Relaxed crystal structures

Cs2Bi2O5 (P1), relaxed in r2SCAN+rVV10:
{"group": "P1", "cell": {"a": 5.921, "b": 6.38, "c": 6.605, "alpha": 67.98, "beta": 68.48, "gamma": 61.24}, "sites": [["Cs", "1a", 0, 0, 0], ["Cs", "1a", 0.245, 0.2695, 0.2685], ["Bi", "1a", 0.4318, 0.5143, 0.6032], ["Bi", "1a", 0.769, 0.7613, 0.6955], ["O", "1a", 0.0598, 0.4771, 0.8512], ["O", "1a", 0.0979, 0.8558, 0.5003], ["O", "1a", 0.5092, 0.5664, 0.8644], ["O", "1a", 0.5442, 0.0585, 0.8209], ["O", "1a", 0.6983, 0.7455, 0.4221]]}

Cs2Bi2O5 (Imma), relaxed in r2SCAN+rVV10:
{"group": "Imma", "cell": {"a": 6.214, "b": 17.383, "c": 6.24}, "sites": [["Cs", "8h", 0, 0.1198, 0.504], ["Bi", "4a", 0, 0, 0], ["Bi", "4e", 0, 0.25, 0.0293], ["O", "4c", 0.25, 0.25, 0.25], ["O", "8g", 0.25, 0.0022, 0.25], ["O", "8h", 0, 0.1217, 0.9943]]}

K2Bi2O5 (Ima2), relaxed in r2SCAN+rVV10:
{"group": "Ima2", "cell": {"a": 17.215, "b": 5.99, "c": 5.907}, "sites": [["K", "8c", 0.1083, 1.0044, 0.5], ["Bi", "4a", 0, 0, -0.0002], ["Bi", "4b", 0.25, 0.9683, -0.0125], ["O", "8c", -0.0053, 0.2505, 0.2495], ["O", "8c", 0.1223, 1.0204, 0.0025], ["O", "4b", 0.25, 0.8453, 0.6516]]}
